Relaxed structures from a DFT study of an adlayer of CH3C on Si-terminated NbSi2(10-12)

They can include metastable forms and reference structures, such as a clean host or a free molecule. Learned potentials proposed many of the starting structures, and made any amorphous part.

A slab (C32H48Nb27Si60), relaxed in rev-vdW-DF2 with the first 45 atoms held:
167
Lattice="14.3393 0 0 -4.658 10.7008 0 0 0 25" pbc="T T F"
Si 10.837 1.617 6
Si 6.56 2.243 6.037
Si -0.275 5.184 6
Si 9.787 5.81 6.037
Si 2.952 8.751 6
Si -1.325 9.377 6.037
Si 13.782 0.504 6.487
Si 2.67 4.071 6.487
Si 5.897 7.638 6.487
Nb 8.364 0.541 6.881
Si 4.105 1.081 6.863
Nb 11.592 4.108 6.881
Si 7.332 4.648 6.863
Nb 0.479 7.674 6.881
Si 10.559 8.215 6.863
Nb 0.284 2.986 7.313
Nb 3.511 6.553 7.313
Nb 6.738 10.12 7.313
Nb 1.702 0.082 7.744
Nb 4.929 3.648 7.744
Nb 8.156 7.215 7.744
Si 9.119 3.031 7.763
Si -1.993 6.598 7.763
Si 1.234 10.165 7.763
Si 12.238 1.901 8.138
Si 1.126 5.468 8.138
Si 4.353 9.035 8.138
Si 6.803 2.023 8.588
Si 2.526 2.649 8.626
Si 10.03 5.59 8.588
Si 5.753 6.216 8.626
Si -1.082 9.157 8.588
Si 8.981 9.783 8.626
Si 9.748 0.911 9.076
Si -1.364 4.478 9.076
Si 1.863 8.045 9.076
Nb 4.331 0.947 9.47
Si 0.071 1.487 9.451
Nb 7.558 4.514 9.47
Si 3.298 5.054 9.451
Nb 10.785 8.081 9.47
Si 6.525 8.621 9.451
Nb 10.589 3.393 9.901
Nb -0.523 6.96 9.901
Nb 2.704 10.526 9.901
Si 8.293 7.018 10.329
Si -2.841 10.59 10.326
Nb 11.99 0.467 10.354
Si 5.124 3.446 10.367
Nb 0.873 4.075 10.423
Nb 4.106 7.621 10.362
Si 11.444 5.848 10.693
Si 0.331 9.409 10.655
Si 8.193 2.297 10.767
Si 4.94 10.126 11.066
Si 2.776 2.441 11.158
Si 5.999 5.946 11.229
Si 1.745 6.626 11.188
Si 12.864 2.946 11.259
Si 9.236 9.586 11.263
Si 8.941 4.87 11.581
Si -2.158 8.442 11.579
Si 5.832 1.317 11.659
Nb 3.586 4.933 11.948
Nb 6.742 8.43 12.041
Si 2.429 9.105 12.019
Si 10.35 2.07 12.056
Si -0.737 5.374 12.076
Nb 0.408 1.281 12.297
Nb 3.37 0.191 12.384
Nb 9.656 7.222 12.602
Nb 6.572 3.703 12.679
Nb 0.091 8.049 12.881
Si 11.553 0.22 12.983
Nb 11.231 4.503 12.998
Nb 8.12 0.769 13.116
Si 1.208 4.072 13.065
Si 4.177 2.78 13.214
Si -3.564 9.64 13.318
Si 4.434 8.874 13.383
Si 5.09 6.32 13.558
Si 2.358 6.841 13.638
Si -2.404 7.221 13.597
Si 12.95 2.594 13.715
Si 7.839 5.835 13.675
C 7.806 7.798 13.716
Si 9.068 3.611 13.779
C -1.002 6.09 13.809
C 1.922 0.503 13.86
C 13.003 0.754 13.91
Si 5.65 0.618 13.95
C 2.378 5.077 14.018
C -0.053 9.813 13.966
C 5.471 10.251 14.009
C 0.366 2.929 14.162
C 9.543 5.402 14.374
C 6.33 5.333 14.521
C 3.913 7.508 14.535
C -3.479 8.297 14.579
C 5.043 2.202 14.692
C 8.36 2.276 14.699
C 11.694 3.507 14.729
C 2.572 10.682 14.756
H 0.14 7.902 14.981
C -0.631 5.795 15.249
C 7.502 8.013 15.174
C -0.293 8.945 15.159
H 9.249 10.013 15.239
C 13.443 0.301 15.283
C 2.305 0.692 15.296
C 2.965 4.637 15.331
H 2.702 1.705 15.414
H 4.041 4.833 15.374
H 0.457 5.824 15.405
H 6.424 7.958 15.372
H -1.345 8.804 15.427
H 2.843 3.56 15.474
H 7.844 8.999 15.482
C 5.657 10.534 15.488
H 3.125 0.033 15.584
H 10.697 0.852 15.626
H -1.011 4.825 15.564
H -0.145 0.958 15.709
C 0.504 3.041 15.693
C 9.854 5.593 15.854
H -1.079 6.54 15.929
H 7.98 7.301 15.856
H 12.631 0.244 16.022
H 1.511 0.549 16.039
H 0.794 4.049 15.985
C 6.397 5.112 16.017
H 10.929 5.715 16.037
H 6.331 9.851 16.013
H 4.704 10.472 16.009
C 3.972 7.515 16.07
C -3.615 8.432 16.087
H 2.121 9.107 16.097
H 0.26 9.225 16.062
C 2.37 10.178 16.136
C 8.248 2.241 16.192
C 4.917 2.292 16.192
H 1.243 2.388 16.155
H -0.436 2.843 16.216
C 11.553 3.146 16.174
H 2.509 5.138 16.205
H 7.209 4.431 16.284
H 9.352 6.45 16.305
H 9.532 4.727 16.446
H -3.215 9.395 16.431
H 12.057 2.21 16.463
H 4.12 2.956 16.549
H 10.502 3.036 16.464
H 5.482 4.691 16.45
H 4.498 6.636 16.457
H 2.966 7.476 16.523
H 4.477 8.398 16.481
H 9.69 8.388 16.456
H 4.703 1.297 16.623
H 9.026 1.567 16.586
H 7.31 1.83 16.569
H 6.587 6.053 16.561
H -3.057 7.653 16.625
H 5.836 2.639 16.676
H 8.406 3.205 16.695
H 1.555 10.677 16.689
H 11.96 3.938 16.831
H 3.265 10.24 16.775

A slab (C32H48Nb27Si60), relaxed in rev-vdW-DF2 with the first 45 atoms held:
167
Lattice="14.3393 0 0 -4.658 10.7008 0 0 0 25" pbc="T T F"
Si 10.837 1.617 6
Si 6.56 2.243 6.037
Si -0.275 5.184 6
Si 9.787 5.81 6.037
Si 2.952 8.751 6
Si -1.325 9.377 6.037
Si 13.782 0.504 6.487
Si 2.67 4.071 6.487
Si 5.897 7.638 6.487
Nb 8.364 0.541 6.881
Si 4.105 1.081 6.863
Nb 11.592 4.108 6.881
Si 7.332 4.648 6.863
Nb 0.479 7.674 6.881
Si 10.559 8.215 6.863
Nb 0.284 2.986 7.313
Nb 3.511 6.553 7.313
Nb 6.738 10.12 7.313
Nb 1.702 0.082 7.744
Nb 4.929 3.648 7.744
Nb 8.156 7.215 7.744
Si 9.119 3.031 7.763
Si -1.993 6.598 7.763
Si 1.234 10.165 7.763
Si 12.238 1.901 8.138
Si 1.126 5.468 8.138
Si 4.353 9.035 8.138
Si 6.803 2.023 8.588
Si 2.526 2.649 8.626
Si 10.03 5.59 8.588
Si 5.753 6.216 8.626
Si -1.082 9.157 8.588
Si 8.981 9.783 8.626
Si 9.748 0.911 9.076
Si -1.364 4.478 9.076
Si 1.863 8.045 9.076
Nb 4.331 0.947 9.47
Si 0.071 1.487 9.451
Nb 7.558 4.514 9.47
Si 3.298 5.054 9.451
Nb 10.785 8.081 9.47
Si 6.525 8.621 9.451
Nb 10.589 3.393 9.901
Nb -0.523 6.96 9.901
Nb 2.704 10.526 9.901
Si 5.081 3.419 10.318
Si 8.305 7.016 10.311
Nb 11.975 0.438 10.4
Nb 0.902 4.069 10.43
Nb 4.121 7.639 10.431
Si -2.817 10.586 10.374
Si 8.22 2.311 10.71
Si 11.45 5.87 10.654
Si 0.341 9.434 10.706
Si 6.043 5.956 11.016
Si 12.879 2.917 11.227
Si 1.765 6.599 11.195
Si 9.245 9.533 11.207
Si 4.909 10.158 11.179
Si 2.7 2.401 11.259
Si -2.116 8.459 11.501
Si 9.007 4.873 11.584
Si 5.724 1.286 11.721
Nb 6.771 8.416 11.944
Si 10.36 1.973 12.046
Si -0.731 5.37 12.026
Si 2.456 9.16 12.042
Nb 3.711 4.969 12.138
Nb 0.354 1.188 12.338
Nb 6.532 3.774 12.427
Nb 3.318 0.162 12.568
Nb 9.473 7.277 12.663
Nb 11.269 4.498 12.891
Nb 0.052 7.979 12.86
Nb 7.996 1.06 12.972
Si 1.229 4.088 13.111
Si 4.862 7.149 13.244
Si 6.768 10.688 13.213
Si 4.155 2.689 13.251
Si 7.135 6.155 13.325
Si -2.499 7.284 13.479
Si 12.876 2.628 13.633
Si 9.615 9.623 13.644
C 5.413 5.323 13.734
C -1.21 6.004 13.745
Si 2.3 6.847 13.662
C 7.879 8.848 13.834
C 1.574 0.03 13.871
Si 8.972 4.253 13.936
C -0.158 9.649 14.018
Si 5.599 0.457 14.11
C 12.776 0.872 14.128
C 0.306 2.869 14.062
C 7.848 2.841 14.187
C 2.245 5.133 14.214
Si 3.651 9.587 14.194
C 5.149 10.673 14.222
C 8.471 5.937 14.529
C 10.683 8.251 14.485
C 3.712 7.793 14.615
C 10.838 4.029 14.748
C 4.5 1.799 14.765
H 0.291 7.689 14.874
C 2.428 10.665 15.05
C 5.282 5.073 15.219
C -0.879 5.65 15.186
H 6.812 7.524 15.243
C 7.2 8.551 15.164
C -0.115 8.725 15.191
C 1.955 0.15 15.322
H 6.302 9.179 15.265
H 10.695 1.582 15.359
H 5.186 4.008 15.438
H -1.023 4.586 15.379
C 9.976 0.773 15.507
H 2.318 1.151 15.485
C 0.657 2.692 15.526
H 0.15 5.902 15.457
C 12.943 0.545 15.632
C 7.406 2.917 15.636
H 4.411 5.565 15.62
H -1.876 10.185 15.574
H 1.718 2.844 15.701
C 2.393 4.981 15.732
H -1.07 8.502 15.683
H 9.045 1.231 15.823
H 6.458 2.408 15.785
H 6.143 5.461 15.777
H 0.422 1.71 15.906
H -1.543 6.19 15.88
H 0.642 8.991 15.941
H 9.161 10.626 15.875
H 7.286 3.938 16.004
C 8.589 6.086 16.036
C 10.692 8.15 15.996
H 7.824 8.723 16.049
H 7.436 10.677 16
H 3.045 4.169 16.064
H -3.485 10.671 16.07
C 4.203 1.86 16.25
H 0.124 3.403 16.18
C 10.945 3.754 16.212
H 1.421 4.824 16.206
H 2.775 5.899 16.189
C 3.952 7.855 16.151
H 12.996 1.431 16.274
H 8.131 2.451 16.325
H 10.808 7.104 16.313
H 10.33 0.166 16.366
H 11.704 2.984 16.43
H 9.527 5.657 16.404
H 8.548 7.105 16.412
H -2.797 8.693 16.434
H 4.507 8.772 16.417
H 3.249 2.332 16.518
H 9.795 8.549 16.491
C 7.068 0.032 16.577
H 7.793 5.547 16.577
H 4.539 7.031 16.57
H 4.201 0.858 16.709
H 10.009 3.424 16.689
H 11.276 4.668 16.738
H 2.998 7.907 16.699
H 4.971 2.441 16.791
H 8.074 0.024 17.026
H 6.538 0.895 16.996
H 1.908 9.839 16.996
